Relaxed point defects in Cd2CuGaTe4 (I-4)

Each is one defect in a periodic cell, named by the atoms that it adds and removes. Nearby atoms may have rearranged, and its site needn't be the most stable one. Unless it was free, the lattice is the bulk crystal's, which may come from another functional.

One Te vacancy (Cd12Cu6Ga6Te23, charge +2), relaxed in r2SCAN+rVV10:
47
Lattice="3.1424 -9.4271 -6.1783 3.1424 9.4271 -6.1783 9.4271 -3.1424 6.1783" pbc="T T T"
Cd 6.283 -3.227 -9.25
Te 4.787 -1.361 -7.757
Te 7.846 -4.931 -7.675
Te 11.015 -1.342 -7.607
Te 4.686 4.946 -7.639
Cu 6.272 -6.313 -6.233
Cd 9.407 -3.188 -6.169
Cd 3.203 -3.112 -6.204
Cu 5.919 -0.302 -5.823
Te 7.678 -7.81 -4.703
Te 4.955 -4.759 -4.688
Te 11.193 -4.736 -4.673
Te 13.928 -1.63 -4.702
Te 4.885 1.627 -4.682
Te 4.848 7.796 -4.709
Te 7.7 -1.569 -4.645
Te 11.221 1.501 -4.644
Te 7.601 4.778 -4.636
Cd 2.775 -5.915 -3.457
Ga 6.649 -9.773 -3.437
Cd 9.491 -6.324 -3.089
Ga 6.26 -3.127 -3.07
Ga 12.518 -3.143 -3.058
Cd 3.138 0.006 -3.141
Cd 9.427 6.309 -3.062
Cd 9.418 -0.001 -3.05
Ga 6.303 3.112 -3.049
Te 7.905 -4.528 -1.575
Te 1.602 1.771 -1.562
Te 11.023 -8.041 -1.502
Te 10.949 -1.778 -1.487
Te 4.679 -1.738 -1.523
Te 7.915 1.781 -1.493
Te 10.956 4.533 -1.507
Cu 9.502 -9.402 0.002
Cu 9.399 -3.169 -0.001
Cu 3.153 -3.12 -0.044
Cd 6.325 -0.007 -0.048
Cd 12.503 0.003 -0.01
Cu 9.434 3.163 0.01
Cd 6.577 -5.932 0.384
Te 10.809 -4.707 1.479
Te 8.032 -1.607 1.497
Te 10.788 1.604 1.5
Ga 9.418 -6.24 3.097
Ga 9.418 -0.002 3.059
Cd 9.453 -3.113 6.086

One Te vacancy (Cd12Cu6Ga6Te23, charge -2), relaxed in r2SCAN+rVV10:
47
Lattice="3.1424 -9.4271 -6.1783 3.1424 9.4271 -6.1783 9.4271 -3.1424 6.1783" pbc="T T T"
Cd 6.355 -3.121 -9.38
Ga 8.849 0.29 -9.34
Cd 7.315 2.435 -8.515
Te 4.836 4.786 -7.996
Te 7.824 -4.859 -7.685
Te 4.744 -1.424 -7.726
Te 10.865 -1.118 -7.706
Cd 9.009 3.016 -6.43
Cu 6.233 6.141 -6.355
Cd 9.507 -3.073 -6.276
Cu 6.328 -6.256 -6.147
Cd 3.203 -3.251 -6.096
Cd 15.622 -3.121 -6.121
Cu 12.607 -0.06 -6.096
Cu 5.944 -0.218 -5.887
Te 4.899 7.737 -4.888
Te 11.122 1.662 -4.835
Te 7.695 -7.876 -4.7
Te 11.202 -4.687 -4.677
Te 7.698 -1.548 -4.673
Te 4.846 1.66 -4.663
Te 7.662 4.827 -4.635
Te 4.883 -4.887 -4.529
Te 14.15 -1.41 -4.452
Cd 9.503 0.068 -3.166
Cd 9.393 -6.274 -3.123
Ga 6.322 -3.204 -3.114
Ga 12.624 -3.066 -3.135
Cd 3.134 0.002 -3.068
Ga 12.531 3.138 -3.122
Ga 6.312 3.224 -3.088
Cd 9.275 6.473 -2.989
Te 10.925 4.6 -1.568
Te 10.979 -8.055 -1.513
Te 7.857 -4.552 -1.457
Te 4.723 -1.79 -1.541
Te 10.984 -1.733 -1.53
Te 1.595 1.778 -1.477
Te 7.902 1.781 -1.545
Cd 12.626 0.146 -0.155
Cu 9.439 -3.124 -0.019
Cd 6.305 0.003 -0.024
Cu 9.436 3.188 -0.024
Te 10.833 -4.692 1.478
Te 8.042 -1.609 1.519
Te 10.807 1.599 1.469
Ga 9.445 -0.002 3.081

One Te vacancy (Cd12Cu6Ga6Te23, charge +1, atomic moments summing to 0.6 μB), relaxed in r2SCAN+rVV10:
47
Lattice="3.1424 -9.4271 -6.1783 3.1424 9.4271 -6.1783 9.4271 -3.1424 6.1783" pbc="T T T"
Cd 6.345 -3.163 -9.354
Ga 9.241 0.164 -9.167
Te 4.8 -1.391 -7.756
Te 7.846 -4.889 -7.702
Te 10.967 -1.304 -7.699
Te 4.706 4.923 -7.652
Cu 6.351 -6.318 -6.221
Cd 3.194 -3.151 -6.226
Cd 9.486 -3.154 -6.224
Cu 5.944 -0.303 -5.837
Te 7.653 -7.867 -4.689
Te 4.972 -4.765 -4.704
Te 11.207 -4.74 -4.678
Te 7.72 -1.59 -4.662
Te 13.962 -1.647 -4.722
Te 11.241 1.473 -4.665
Te 4.892 1.613 -4.677
Te 7.616 4.758 -4.652
Te 4.953 7.842 -4.687
Cd 2.856 -5.998 -3.418
Cd 9.448 -6.357 -3.17
Ga 12.554 -3.154 -3.071
Ga 6.272 -3.132 -3.079
Cd 3.136 0.013 -3.114
Cd 9.418 -0.001 -3.056
Ga 6.3 3.123 -3.042
Te 7.921 -4.541 -1.584
Te 10.991 -8.058 -1.522
Te 10.967 -1.786 -1.502
Te 4.693 -1.747 -1.526
Te 1.606 1.769 -1.519
Te 7.896 1.762 -1.483
Te 10.946 4.533 -1.548
Cd 0.065 -0.069 -0.064
Cu 9.47 -9.48 -0.04
Cu 9.423 -3.186 -0.007
Cu 3.162 -3.13 -0.048
Cd 6.297 -0.017 0.013
Cd 12.51 0.001 -0.005
Cu 9.445 3.157 -0.007
Cd 6.575 -5.976 0.349
Te 10.833 -4.722 1.482
Te 8.057 -1.622 1.494
Te 10.793 1.599 1.505
Ga 9.421 -6.264 3.083
Cd 6.24 -3.068 3.112
Ga 9.431 -0.018 3.076

One Ga vacancy (Cd12Cu6Ga5Te24, charge -3), relaxed in r2SCAN+rVV10:
47
Lattice="3.1424 -9.4271 -6.1783 3.1424 9.4271 -6.1783 9.4271 -3.1424 6.1783" pbc="T T T"
Cd 6.267 3.148 -9.194
Cd 6.36 -3.243 -9.136
Te 4.739 -1.378 -7.707
Te 11.005 -1.407 -7.675
Te 7.84 1.369 -7.645
Te 4.718 4.927 -7.625
Cd 9.27 -3.212 -6.252
Cu 6.313 -6.183 -6.221
Cu 12.559 -0.007 -6.179
Cu 6.181 0.042 -6.116
Cd 3.223 3.005 -6.076
Cd 9.338 3.273 -6.089
Te 11.205 -4.746 -4.754
Te 7.66 -7.851 -4.721
Te 13.959 -1.559 -4.659
Te 7.667 -1.522 -4.659
Te 11.159 1.547 -4.687
Te 4.907 7.82 -4.652
Te 4.878 -4.739 -4.644
Te 5.05 1.673 -4.543
Te 7.534 4.629 -4.549
Cd 9.427 -6.28 -3.165
Cd 3.259 0.073 -3.232
Cd 9.32 6.217 -3.214
Ga 6.294 -9.411 -3.083
Ga 12.532 -3.178 -3.105
Ga 6.269 -3.096 -3.086
Ga 12.553 3.113 -3.08
Cd 9.353 0.092 -2.96
Te 7.786 1.893 -1.632
Te 4.788 4.399 -1.611
Te 10.971 -8.051 -1.531
Te 7.878 -4.532 -1.538
Te 10.976 -1.757 -1.526
Te 4.682 -1.725 -1.501
Te 1.624 1.755 -1.508
Te 10.952 4.518 -1.519
Cd 6.428 0.073 -0.107
Cu 9.416 3.011 -0.055
Cd 12.567 -6.274 -0.007
Cu 9.423 -3.143 -0.008
Cd 0.021 -0.025 -0.022
Cu 3.247 -3.173 0.058
Te 10.804 -4.695 1.528
Te 8.04 -1.605 1.525
Te 10.854 1.584 1.519
Ga 9.466 -0.012 3.076

One Ga vacancy (Cd12Cu6Ga5Te24, charge -2, atomic moments summing to 0.7 μB), relaxed in r2SCAN+rVV10:
47
Lattice="3.1424 -9.4271 -6.1783 3.1424 9.4271 -6.1783 9.4271 -3.1424 6.1783" pbc="T T T"
Cd 6.347 -3.241 -9.168
Ga 9.43 0.008 -9.248
Cd 6.278 3.151 -9.199
Te 4.739 -1.379 -7.702
Te 11.01 -1.408 -7.671
Te 7.839 1.378 -7.636
Te 4.723 4.924 -7.627
Cd 9.297 -3.215 -6.253
Cu 6.313 -6.203 -6.209
Cu 12.558 -0.005 -6.178
Cu 6.184 0.039 -6.121
Cd 3.237 2.991 -6.099
Cd 9.33 3.294 -6.091
Te 7.65 -7.857 -4.703
Te 4.885 -4.738 -4.655
Te 11.207 -4.744 -4.728
Te 7.663 -1.522 -4.668
Te 13.969 -1.547 -4.662
Te 11.156 1.559 -4.695
Te 4.912 7.807 -4.649
Te 5.045 1.655 -4.53
Te 7.522 4.627 -4.517
Cd 9.422 -6.285 -3.152
Cd 3.242 0.063 -3.222
Cd 9.328 6.226 -3.217
Ga 12.547 -3.158 -3.11
Ga 6.274 -3.105 -3.091
Ga 12.557 3.115 -3.085
Cd 9.358 0.096 -2.998
Te 7.799 1.896 -1.599
Te 4.772 4.392 -1.591
Te 10.969 -8.051 -1.53
Te 7.88 -4.527 -1.537
Te 10.968 -1.751 -1.533
Te 4.682 -1.736 -1.505
Te 1.619 1.754 -1.516
Te 10.962 4.525 -1.523
Cd 6.396 0.071 -0.102
Cd 12.563 -6.277 -0.01
Cu 9.428 -3.141 -0.011
Cd 0.024 -0.022 -0.021
Cu 9.425 3.042 -0.045
Cu 3.25 -3.177 0.061
Te 10.803 -4.694 1.521
Te 8.038 -1.601 1.507
Te 10.853 1.569 1.497
Ga 9.452 -0.012 3.072

One interstitial Te atom (Cd12Cu6Ga6Te25, charge -2), loosely relaxed in r2SCAN+rVV10:
49
Lattice="3.1424 -9.4271 -6.1783 3.1424 9.4271 -6.1783 9.4271 -3.1424 6.1783" pbc="T T T"
Cd 6.056 -2.808 -9.52
Cd 6.3 3.153 -9.134
Te 10.915 -1.4 -7.651
Te 7.876 1.388 -7.617
Te 4.738 4.925 -7.585
Te 4.85 -1.382 -7.476
Cd 8.884 -3.282 -6.802
Cu 6.199 -6.289 -6.226
Cd 3.134 -3.208 -6.151
Cd 15.566 -3.197 -6.164
Cu 12.573 -0.057 -6.167
Cu 6.304 0.11 -6.015
Cd 9.407 3.122 -5.986
Cd 3.195 3.465 -5.73
Te 7.582 -1.754 -4.847
Te 7.779 -7.739 -4.747
Te 4.961 7.956 -4.724
Te 4.869 -4.799 -4.604
Te 11.206 1.43 -4.614
Te 7.571 4.673 -4.564
Te 14 -1.515 -4.535
Te 4.92 1.606 -4.533
Te 10.983 -3.879 -4.147
Cd 9.918 -0.993 -3.4
Ga 6.375 -9.288 -3.125
Cd 9.491 -6.052 -3.113
Ga 6.246 -3.151 -3.063
Cd 3.107 0.001 -3.075
Ga 12.582 3.07 -3.074
Cd 9.33 6.258 -3.052
Ga 6.352 3.019 -2.749
Ga 12.783 -2.955 -2.629
Te 8.245 0.936 -2.158
Te 4.008 4.484 -2.031
Te 10.898 -8.016 -1.527
Te 4.686 -1.729 -1.472
Te 1.456 1.712 -1.487
Te 10.926 4.421 -1.544
Te 7.805 -4.501 -1.386
Te 11.251 -1.648 -0.999
Cu 9.406 2.59 -0.664
Te 7.171 3.729 -0.381
Cd 6.487 0.102 -0.168
Cu 3.189 -3.135 0.054
Cu 9.414 -3.111 0.075
Te 10.797 -4.741 1.529
Te 10.497 1.805 1.464
Te 7.982 -1.596 1.573
Ga 9.378 0.044 3.091

One interstitial Te atom (Cd12Cu6Ga6Te25, charge -1, atomic moments summing to 0.6 μB), loosely relaxed in r2SCAN+rVV10:
49
Lattice="3.1424 -9.4271 -6.1783 3.1424 9.4271 -6.1783 9.4271 -3.1424 6.1783" pbc="T T T"
Cd 6.085 -2.908 -9.492
Cd 6.289 3.116 -9.188
Te 7.267 -4.908 -8.008
Te 10.967 -1.391 -7.69
Te 7.851 1.359 -7.644
Te 4.75 4.897 -7.641
Te 4.84 -1.369 -7.537
Cd 8.996 -3.17 -6.701
Cu 6.175 -6.315 -6.174
Cd 3.156 -3.181 -6.18
Cu 12.586 -0.06 -6.193
Cu 6.304 6.275 -6.153
Cu 6.273 0.113 -6.027
Cd 9.322 3.117 -5.998
Cd 3.202 3.336 -5.886
Te 7.589 -1.662 -4.78
Te 7.714 -7.793 -4.732
Te 11.243 1.506 -4.693
Te 4.933 7.9 -4.721
Te 4.863 -4.774 -4.612
Te 13.982 -1.56 -4.619
Te 7.566 4.722 -4.552
Te 4.942 1.652 -4.54
Te 10.697 -3.927 -3.97
Cd 9.844 -0.624 -3.403
Ga 6.325 -9.351 -3.127
Ga 6.255 -3.153 -3.053
Cd 3.159 0.024 -3.116
Cd 9.383 6.244 -3.066
Cd 9.361 -6.253 -2.992
Ga 12.77 -3.01 -2.785
Ga 6.329 3.17 -2.713
Te 8.084 1.107 -2.033
Te 10.98 4.409 -1.585
Te 10.963 -8.063 -1.516
Te 4.664 -1.748 -1.492
Te 1.503 1.7 -1.506
Te 7.749 -4.532 -1.356
Te 11.164 -1.691 -1.179
Cu 9.519 2.594 -0.6
Te 7.37 3.816 -0.156
Cd 6.39 0.029 -0.085
Cu 9.404 -3.135 0.033
Cd 12.475 6.213 -0.027
Te 10.837 -4.706 1.486
Te 8.009 -1.617 1.548
Te 10.606 1.701 1.467
Ga 9.502 -6.325 3.061
Ga 9.407 -0.004 3.076

One interstitial Ga atom (Cd12Cu6Ga7Te24, charge +3), relaxed in r2SCAN+rVV10:
49
Lattice="3.1424 -9.4271 -6.1783 3.1424 9.4271 -6.1783 9.4271 -3.1424 6.1783" pbc="T T T"
Ga 9.213 -0.049 -9.293
Cd 6.282 -3.159 -9.224
Te 4.741 4.889 -7.765
Te 7.897 -4.919 -7.71
Te 10.852 -1.527 -7.726
Te 4.729 -1.331 -7.745
Te 7.757 1.406 -7.73
Cu 6.279 -6.172 -6.25
Cd 15.637 -3.168 -6.161
Cu 6.269 0.002 -6.225
Cd 3.213 3.139 -6.207
Cd 9.387 3.087 -6.195
Cu 6.223 6.253 -6.222
Cd 9.263 -3.309 -5.903
Cd 3.288 -2.864 -5.931
Te 13.867 -1.52 -4.773
Te 11.238 1.517 -4.826
Te 7.592 4.682 -4.761
Te 4.939 -4.736 -4.661
Te 11.282 -4.743 -4.692
Te 7.629 -1.485 -4.657
Te 4.911 1.52 -4.693
Te 4.84 7.773 -4.734
Te 7.799 -7.898 -4.511
Cd 3.085 -6.295 -3.193
Cd 9.489 0.034 -3.175
Ga 6.273 -3.094 -3.088
Ga 12.533 -3.068 -3.091
Cd 3.189 0.022 -3.083
Ga 6.299 3.094 -3.13
Cd 9.345 5.995 -3.076
Ga 9.438 -9.408 -2.959
Cd 9.503 -6.005 -2.98
Te 7.954 1.786 -1.567
Te 11.166 -7.919 -1.481
Te 4.643 -1.799 -1.495
Te 10.947 -1.691 -1.503
Te 11.01 4.437 -1.513
Te 7.787 -4.456 -1.435
Te 1.666 1.689 -1.396
Cu 9.423 -9.442 -0.305
Cd 6.305 0.018 -0.255
Cu 9.466 -3.163 -0.077
Cu 9.464 3.092 -0.005
Te 10.886 1.591 1.476
Te 10.735 -4.587 1.573
Te 7.952 -1.484 1.705
Ga 9.418 -6.345 3.023
Ga 9.688 0.033 3.152

Te in place of one Cu atom (Cd12Cu5Ga6Te25, charge +1), loosely relaxed in r2SCAN+rVV10:
48
Lattice="3.1424 -9.4271 -6.1783 3.1424 9.4271 -6.1783 9.4271 -3.1424 6.1783" pbc="T T T"
Cd 6.483 -3.149 -9.446
Te 4.54 -1.624 -7.973
Te 11.109 -1.329 -7.822
Te 7.865 1.216 -7.762
Te 4.815 4.906 -7.765
Te 7.84 -4.806 -7.648
Cd 9.533 -3.041 -6.352
Cu 6.304 -6.25 -6.211
Cd 15.653 -3.165 -6.161
Cd 9.376 2.99 -6.243
Te 5.561 -0.39 -5.523
Te 7.758 -7.777 -4.79
Te 5.008 7.9 -4.78
Te 4.942 -4.737 -4.69
Te 11.158 -4.664 -4.739
Te 13.97 -1.502 -4.679
Te 11.221 1.516 -4.707
Te 7.71 4.714 -4.735
Te 7.897 -1.734 -4.429
Te 4.453 1.94 -4.257
Ga 6.384 -9.324 -3.205
Ga 12.503 -3.036 -3.19
Cd 3.266 -6.355 -3.083
Cd 9.447 -6.247 -3.136
Ga 6.305 -3.282 -2.992
Cd 9.557 0.104 -2.979
Ga 6.367 3.291 -3.019
Cd 2.971 -0.124 -2.868
Te 10.94 -8.057 -1.573
Te 4.767 -1.784 -1.495
Te 10.991 -1.796 -1.457
Te 7.899 1.812 -1.503
Te 10.993 4.507 -1.546
Te 7.899 -4.622 -1.425
Te 1.516 1.807 -1.414
Cd 12.497 0.164 -0.156
Cu 9.448 -9.446 -0.043
Cd 12.493 -6.388 0.04
Cu 3.18 -3.163 -0.038
Cu 9.428 -3.182 0.017
Cd 6.357 -0.008 -0.023
Cu 9.429 3.209 -0.005
Te 10.811 -4.708 1.511
Te 8.113 -1.578 1.479
Te 10.793 1.666 1.499
Cd 6.345 -3.161 3.011
Ga 9.434 -6.312 3.061
Ga 9.453 0.021 3.083

Cu in place of one Te atom (Cd12Cu7Ga6Te23, charge -3), loosely relaxed in r2SCAN+rVV10:
48
Lattice="3.1424 -9.4271 -6.1783 3.1424 9.4271 -6.1783 9.4271 -3.1424 6.1783" pbc="T T T"
Cd 6.401 -3.047 -9.379
Ga 9.048 0.006 -9.159
Cd 6.702 2.816 -8.987
Te 4.754 4.779 -7.984
Te 11.116 -1.343 -7.869
Cu 7.188 0.575 -7.944
Te 5.085 -1.017 -7.791
Te 7.847 -4.767 -7.618
Cu 6.288 6.059 -6.392
Cd 3.435 -2.977 -6.234
Cd 9.565 -2.961 -6.224
Cd 8.264 2.035 -6.19
Cu 6.344 -6.255 -6.141
Cu 6.314 0.229 -5.745
Te 4.981 7.698 -4.952
Te 11.009 1.663 -4.909
Te 14.009 -1.404 -4.768
Te 7.721 4.609 -4.806
Te 7.614 -7.863 -4.599
Te 4.926 -4.726 -4.638
Te 11.185 -4.671 -4.621
Te 7.706 -1.552 -4.586
Te 4.72 1.684 -4.463
Ga 12.668 -2.985 -3.188
Cd 9.516 0.1 -3.123
Ga 6.283 3.302 -3.052
Cd 9.33 -6.213 -3.042
Ga 6.443 -3.254 -3.025
Cd 3.062 -0.07 -2.968
Te 10.944 4.515 -1.572
Te 11.076 -7.902 -1.502
Te 4.752 -1.816 -1.531
Te 10.989 -1.747 -1.538
Te 1.568 1.805 -1.457
Te 7.842 1.792 -1.507
Te 7.696 -4.744 -1.293
Cu 9.403 -9.335 -0.078
Cu 9.409 -3.225 -0.115
Cd 12.608 0.097 -0.09
Cd 6.229 0.029 0.047
Cu 9.383 3.193 0.006
Cd 12.517 6.234 0.014
Te 10.879 -4.691 1.427
Te 8.116 -1.584 1.446
Te 10.824 1.652 1.505
Ga 9.363 -6.343 2.947
Cd 6.275 -3.186 2.971
Ga 9.432 0.037 3.087

Cu in place of one Te atom (Cd12Cu7Ga6Te23, charge -2, atomic moments summing to 0.6 μB), relaxed in r2SCAN+rVV10:
48
Lattice="3.1424 -9.4271 -6.1783 3.1424 9.4271 -6.1783 9.4271 -3.1424 6.1783" pbc="T T T"
Cd 6.404 -3.05 -9.36
Ga 9.042 0.123 -9.319
Cd 6.647 2.798 -9.097
Te 11.025 -1.282 -7.867
Cu 7.256 0.596 -7.927
Te 4.763 4.755 -7.927
Te 5.067 -1.063 -7.733
Te 7.858 -4.77 -7.618
Cu 6.34 -6.244 -6.161
Cd 3.375 -3.016 -6.21
Cd 9.563 -2.976 -6.21
Cd 8.273 2.114 -6.152
Cu 6.341 0.263 -5.768
Te 4.977 7.701 -4.95
Te 11.049 1.616 -4.888
Te 13.999 -1.451 -4.761
Te 7.722 4.636 -4.772
Te 7.657 -7.839 -4.655
Te 4.937 -4.735 -4.63
Te 11.206 -4.678 -4.629
Te 7.713 -1.537 -4.592
Te 4.729 1.673 -4.458
Ga 12.667 -3.022 -3.147
Cd 9.529 0.072 -3.094
Cd 9.334 -6.189 -3.041
Ga 6.419 -3.221 -3.028
Cd 3.052 -0.057 -2.963
Ga 6.283 3.289 -3.044
Te 10.967 4.494 -1.61
Te 11.059 -7.912 -1.517
Te 4.74 -1.806 -1.531
Te 10.986 -1.781 -1.506
Te 1.562 1.814 -1.457
Te 7.865 1.797 -1.51
Te 7.666 -4.73 -1.312
Cu 3.17 -3.359 -0.196
Cu 9.414 -9.364 -0.106
Cu 9.377 -3.247 -0.098
Cd 12.579 0.074 -0.056
Cd 6.263 0.014 0.016
Cu 9.415 3.196 -0.006
Cd 12.527 6.218 -0.02
Te 10.856 -4.7 1.45
Te 8.103 -1.589 1.459
Te 10.828 1.656 1.515
Ga 9.389 -6.376 2.943
Cd 6.26 -3.139 3.016
Ga 9.431 0.038 3.079

Cu in place of one Cd atom (Cd11Cu7Ga6Te24, charge -1), relaxed in r2SCAN+rVV10:
48
Lattice="3.1424 -9.4271 -6.1783 3.1424 9.4271 -6.1783 9.4271 -3.1424 6.1783" pbc="T T T"
Cd 6.341 -3.087 -9.34
Ga 9.374 -0.047 -9.328
Cd 6.222 3.084 -9.338
Te 7.801 -4.912 -7.707
Te 4.743 -1.384 -7.706
Te 11.009 -1.38 -7.717
Te 7.827 1.38 -7.708
Te 4.759 4.898 -7.708
Cu 6.237 -6.331 -6.23
Cd 9.429 -3.16 -6.202
Cu 12.601 -0.065 -6.169
Cu 6.281 0.001 -6.184
Cd 9.417 3.126 -6.17
Cd 3.148 3.153 -6.178
Cu 6.249 6.315 -6.145
Te 14.064 -1.688 -4.822
Te 4.786 7.955 -4.822
Te 7.653 -7.835 -4.68
Te 4.903 -4.76 -4.685
Te 11.198 -4.739 -4.681
Te 7.664 -1.561 -4.674
Te 4.892 1.529 -4.651
Te 11.218 1.543 -4.676
Te 7.669 4.759 -4.655
Cd 9.43 -6.296 -3.103
Ga 6.267 -3.152 -3.091
Ga 12.622 -3.107 -3.147
Cd 9.432 0.006 -3.096
Ga 6.284 3.148 -3.091
Cd 3.074 0.034 -3.029
Ga 12.529 3.178 -3.037
Cd 9.484 6.235 -3.027
Te 10.972 -8.065 -1.517
Te 7.877 -4.528 -1.508
Te 4.685 -1.763 -1.506
Te 10.996 -1.771 -1.529
Te 7.904 1.793 -1.501
Te 1.458 1.644 -1.384
Te 11.113 4.637 -1.377
Cd 12.567 -6.288 -0.011
Cu 9.433 -3.141 -0.004
Cu 0.004 -0.001 -0.005
Cd 6.296 0.006 -0.003
Cu 9.492 3.185 -0.021
Te 10.803 -4.702 1.516
Te 8.047 -1.602 1.513
Te 10.811 1.586 1.528
Ga 9.468 -0.048 3.126

Cu in place of one Ga atom (Cd12Cu7Ga5Te24, charge -2), relaxed in r2SCAN+rVV10:
48
Lattice="3.1424 -9.4271 -6.1783 3.1424 9.4271 -6.1783 9.4271 -3.1424 6.1783" pbc="T T T"
Cd 6.344 -3.213 -9.187
Cd 6.269 3.147 -9.215
Te 7.878 -4.971 -7.711
Te 4.736 -1.392 -7.708
Te 11.019 -1.396 -7.677
Te 7.843 1.372 -7.664
Te 4.716 4.921 -7.647
Cu 6.288 -6.236 -6.186
Cd 9.339 -3.179 -6.22
Cu 6.237 0.002 -6.169
Cu 12.568 -0.004 -6.177
Cd 3.181 3.06 -6.12
Cd 9.381 3.217 -6.124
Te 7.662 -7.849 -4.7
Te 11.2 -4.742 -4.721
Te 13.957 -1.554 -4.66
Te 7.664 -1.53 -4.664
Te 11.169 1.539 -4.681
Te 4.903 7.825 -4.662
Te 4.88 -4.737 -4.649
Te 4.976 1.59 -4.642
Te 7.605 4.699 -4.63
Cd 3.209 0.049 -3.183
Cd 9.366 6.241 -3.163
Ga 6.293 -9.422 -3.085
Cd 9.428 -6.282 -3.14
Ga 12.548 -3.166 -3.097
Ga 6.274 -3.112 -3.089
Cu 6.292 3.135 -3.086
Ga 12.554 3.122 -3.087
Cd 9.375 0.051 -3.01
Te 10.973 -8.049 -1.525
Te 7.882 -4.527 -1.534
Te 10.973 -1.767 -1.525
Te 4.685 -1.733 -1.512
Te 1.616 1.755 -1.506
Te 7.851 1.82 -1.541
Te 10.961 4.52 -1.515
Cd 6.367 0.035 -0.058
Cd 12.565 -6.278 -0.004
Cu 3.192 -3.146 0.019
Cu 9.423 -3.145 -0.007
Cd 0.01 -0.013 -0.014
Cu 9.439 3.079 -0.014
Te 10.799 -4.698 1.518
Te 8.05 -1.604 1.522
Te 10.842 1.586 1.524
Ga 9.454 -0.009 3.083

Cu in place of one Ga atom (Cd12Cu7Ga5Te24, charge -1, atomic moments summing to 0.8 μB), relaxed in r2SCAN+rVV10:
48
Lattice="3.1424 -9.4271 -6.1783 3.1424 9.4271 -6.1783 9.4271 -3.1424 6.1783" pbc="T T T"
Ga 9.431 -0.004 -9.255
Cd 6.341 -3.216 -9.2
Cd 6.274 3.148 -9.22
Te 7.879 -4.989 -7.695
Te 4.739 -1.392 -7.705
Te 11.021 -1.394 -7.672
Te 7.838 1.375 -7.662
Te 4.724 4.925 -7.651
Cu 6.29 -6.247 -6.176
Cd 9.361 -3.18 -6.217
Cu 6.238 0.005 -6.171
Cu 12.567 -0.004 -6.172
Cd 3.179 3.068 -6.151
Te 7.653 -7.854 -4.685
Te 4.884 -4.74 -4.657
Te 11.205 -4.744 -4.703
Te 7.659 -1.529 -4.669
Te 13.964 -1.548 -4.661
Te 11.165 1.547 -4.684
Te 4.909 7.807 -4.655
Te 4.96 1.584 -4.638
Te 7.616 4.704 -4.621
Cd 3.194 0.041 -3.168
Cd 9.378 6.253 -3.152
Cd 9.428 -6.29 -3.13
Ga 12.559 -3.153 -3.102
Ga 6.277 -3.122 -3.094
Cu 6.288 3.14 -3.099
Ga 12.555 3.127 -3.092
Cd 9.372 0.06 -3.033
Te 10.97 -8.054 -1.52
Te 7.888 -4.524 -1.534
Te 10.965 -1.761 -1.529
Te 4.688 -1.74 -1.515
Te 1.611 1.756 -1.505
Te 7.839 1.836 -1.525
Te 10.966 4.52 -1.512
Cd 12.561 -6.281 -0.007
Cd 6.244 -6.208 0.031
Cu 3.196 -3.144 0.016
Cu 9.429 -3.144 -0.008
Cd 0.014 -0.015 -0.011
Cd 6.347 0.034 -0.05
Cu 9.439 3.088 -0.011
Te 10.799 -4.696 1.516
Te 8.05 -1.603 1.51
Te 10.841 1.581 1.517
Ga 9.443 -0.01 3.083

Cd in place of one Te atom (Cd13Cu6Ga6Te23, charge +2), relaxed in r2SCAN+rVV10:
48
Lattice="3.1424 -9.4271 -6.1783 3.1424 9.4271 -6.1783 9.4271 -3.1424 6.1783" pbc="T T T"
Cd 6.332 -3.213 -9.348
Cd 7.27 0.861 -7.918
Te 4.744 -1.411 -7.794
Te 7.825 -4.928 -7.697
Te 10.981 -1.344 -7.668
Te 4.728 4.904 -7.681
Cu 6.293 -6.31 -6.203
Cd 3.147 -3.184 -6.167
Cd 9.414 -3.17 -6.217
Cu 5.922 -0.247 -5.914
Te 7.643 -7.853 -4.691
Te 4.927 -4.781 -4.681
Te 11.178 -4.74 -4.709
Te 7.672 -1.555 -4.692
Te 13.962 -1.587 -4.71
Te 11.219 1.481 -4.672
Te 4.869 1.645 -4.704
Te 4.934 7.799 -4.731
Te 7.622 4.765 -4.648
Ga 6.291 -9.459 -3.153
Cd 3.049 -6.201 -3.183
Cd 9.443 -6.33 -3.147
Ga 6.241 -3.135 -3.097
Ga 12.515 -3.128 -3.131
Cd 3.136 0.017 -3.128
Cd 9.395 0.004 -3.071
Ga 6.306 3.123 -3.054
Te 7.898 -4.523 -1.595
Te 10.994 -8.048 -1.545
Te 10.949 -1.782 -1.526
Te 4.681 -1.736 -1.533
Te 1.602 1.767 -1.537
Te 7.883 1.762 -1.486
Te 10.973 4.511 -1.539
Cu 9.462 -9.43 -0.055
Cu 3.177 -3.166 -0.075
Cd 12.484 0.028 -0.053
Cu 9.412 -3.176 -0.031
Cd 6.298 -0.027 0
Cu 9.435 3.164 -0.02
Cd 6.54 -5.996 0.299
Te 10.82 -4.694 1.467
Te 8.053 -1.62 1.487
Te 10.777 1.601 1.485
Ga 9.442 -6.273 3.053
Cd 6.289 -3.102 3.104
Ga 9.432 -0.017 3.06
Cd 9.458 -3.169 6.112
